Relaxed crystal structures

La5Al4Br4 (I4/mcm), relaxed in r2SCAN+rVV10:
{"group": "I4/mcm", "cell": {"a": 8.297, "c": 20.075}, "sites": [["La", "4a", 0, 0, 0.25], ["La", "16l", 0.1616, 0.6616, 0.1133], ["Al", "16l", 0.1422, 0.6422, 0.2799], ["Br", "8f", 0, 0, 0.0925], ["Br", "8h", 0.3566, 0.8566, 0]]}

LaAlSi (I41md), relaxed in r2SCAN+rVV10:
{"group": "I4_1md", "cell": {"a": 4.323, "c": 14.64}, "sites": [["La", "4a", 0, 0, 0], ["Al", "4a", 0, 0, 0.4166], ["Si", "4a", 0, 0, 0.5834]]}

MoAlSi (Fdd2), relaxed in r2SCAN+rVV10:
{"group": "Fdd2", "cell": {"a": 4.736, "b": 8.72, "c": 8.201}, "sites": [["Mo", "8a", 0, 0, 0], ["Al", "8a", 0, 0, 0.3394], ["Si", "8a", 0, 0, 0.6645]]}

NbAlSb (P4/nmm), relaxed in r2SCAN+rVV10:
{"group": "P4/nmm", "origin": 2, "cell": {"a": 3.746, "c": 8.339}, "sites": [["Nb", "2c", 0.25, 0.25, 0.2569], ["Al", "2a", 0.75, 0.25, 0], ["Sb", "2c", 0.25, 0.25, 0.6229]]}

Nb3AlSi2Sb3 (Pmmn), relaxed in r2SCAN+rVV10:
{"group": "Pmmn", "origin": 2, "cell": {"a": 10.996, "b": 3.659, "c": 8.284}, "sites": [["Nb", "2a", 0.25, 0.25, 0.2462], ["Nb", "4f", 0.5792, 0.25, 0.2426], ["Al", "2b", 0.25, 0.75, 0], ["Si", "4f", 0.0823, 0.25, -0.0002], ["Sb", "2a", 0.25, 0.25, 0.6224], ["Sb", "4f", 0.5859, 0.25, 0.6119]]}

Nb3AlSi2Sb3 (Pmmn), relaxed in r2SCAN:
{"group": "Pmmn", "origin": 2, "cell": {"a": 11.026, "b": 3.669, "c": 8.305}, "sites": [["Nb", "2a", 0.25, 0.25, 0.246], ["Nb", "4f", 0.5792, 0.25, 0.2422], ["Al", "2b", 0.25, 0.75, 0], ["Si", "4f", 0.0823, 0.25, -0.0002], ["Sb", "2a", 0.25, 0.25, 0.623], ["Sb", "4f", 0.586, 0.25, 0.6123]]}

AlZr3Si2Te3 (Pmmn), relaxed in r2SCAN+rVV10:
{"group": "Pmmn", "origin": 2, "cell": {"a": 11.412, "b": 3.791, "c": 8.899}, "sites": [["Zr", "2a", 0.25, 0.25, 0.2456], ["Zr", "4f", 0.5793, 0.25, 0.2418], ["Al", "2b", 0.25, 0.75, 0.0001], ["Si", "4f", 0.0815, 0.25, 0.0001], ["Te", "2a", 0.25, 0.25, 0.6362], ["Te", "4f", 0.5853, 0.25, 0.6257]]}

AlZr3Ge2Te3 (Pmmn), relaxed in r2SCAN+rVV10:
{"group": "Pmmn", "origin": 2, "cell": {"a": 11.61, "b": 3.856, "c": 8.713}, "sites": [["Zr", "2a", 0.25, 0.25, 0.2546], ["Zr", "4f", 0.5805, 0.25, 0.2489], ["Al", "2b", 0.25, 0.75, 0.0007], ["Ge", "4f", 0.0876, 0.25, 0.0009], ["Te", "2a", 0.25, 0.25, 0.6284], ["Te", "4f", 0.5844, 0.25, 0.6208]]}

AlTa4Te4 (Pbam), relaxed in r2SCAN+rVV10:
{"group": "Pbam", "cell": {"a": 10.691, "b": 18.362, "c": 4.819}, "sites": [["Ta", "4g", 0.1069, 0.1119, 0], ["Ta", "4g", 0.8064, 0.0641, 0], ["Ta", "4h", 0.2149, 0.0315, 0.5], ["Ta", "4h", 0.9351, 0.1232, 0.5], ["Al", "4e", 0, 0, 0.2497], ["Te", "4g", 0.3576, 0.0596, 0], ["Te", "4g", 0.9015, 0.2096, 0], ["Te", "4h", 0.1787, 0.185, 0.5], ["Te", "4h", 0.6686, 0.1082, 0.5]]}

AlZr3GeSiTe3 (Pmn21), relaxed in r2SCAN+rVV10:
{"group": "Pmn2_1", "cell": {"a": 3.832, "b": 8.741, "c": 11.542}, "sites": [["Zr", "2a", 0, 0.2519, 0.248], ["Zr", "2a", 0, 0.2462, 0.5793], ["Zr", "2a", 0, 0.2473, 0.9193], ["Al", "2a", 0, -0.0006, 0.746], ["Si", "2a", 0, 0.0012, 0.0852], ["Ge", "2a", 0, 0.0002, 0.4151], ["Te", "2a", 0, 0.631, 0.2491], ["Te", "2a", 0, 0.6209, 0.5835], ["Te", "2a", 0, 0.6228, 0.9139]]}

AlZr3Ge2Te3 (Pmmn), relaxed in r2SCAN:
{"group": "Pmmn", "origin": 2, "cell": {"a": 11.634, "b": 3.865, "c": 8.783}, "sites": [["Zr", "2a", 0.25, 0.25, 0.2535], ["Zr", "4f", 0.5806, 0.25, 0.2477], ["Al", "2b", 0.25, 0.75, 0.0007], ["Ge", "4f", 0.0877, 0.25, 0.0009], ["Te", "2a", 0.25, 0.25, 0.6296], ["Te", "4f", 0.5844, 0.25, 0.6223]]}

AlZr3Ge2Te3 (Pmm2), relaxed in r2SCAN+rVV10:
{"group": "Pmm2", "cell": {"a": 11.583, "b": 3.856, "c": 8.736}, "sites": [["Ge", "1a", 0, 0, -0.0011], ["Al", "2e", 0.3364, 0, 0.0001], ["Ge", "2f", 0.1723, 0.5, 0.0001], ["Ge", "1d", 0.5, 0.5, 0], ["Zr", "1b", 0, 0.5, 0.2443], ["Zr", "2f", 0.3332, 0.5, 0.2537], ["Zr", "2e", 0.1642, 0, 0.751], ["Zr", "1c", 0.5, 0, 0.746], ["Te", "1b", 0, 0.5, 0.6212], ["Te", "2f", 0.3321, 0.5, 0.6247], ["Te", "2e", 0.1662, 0, 0.3758], ["Te", "1c", 0.5, 0, 0.3774]]}

AlZr3Ge2Te3 (P3m1), relaxed in r2SCAN+rVV10:
{"group": "P3m1", "cell": {"a": 3.983, "c": 16.634}, "sites": [["Te", "1a", 0, 0, 0], ["Zr", "1b", "1/3", "2/3", 0.1085], ["Ge", "1c", "2/3", "1/3", 0.1973], ["Zr", "1a", 0, 0, 0.2887], ["Ge", "1b", "1/3", "2/3", 0.3793], ["Zr", "1c", "2/3", "1/3", 0.4642], ["Te", "1a", 0, 0, 0.5741], ["Al", "1a", 0, 0, 0.7289], ["Te", "1b", "1/3", "2/3", 0.8047]]}
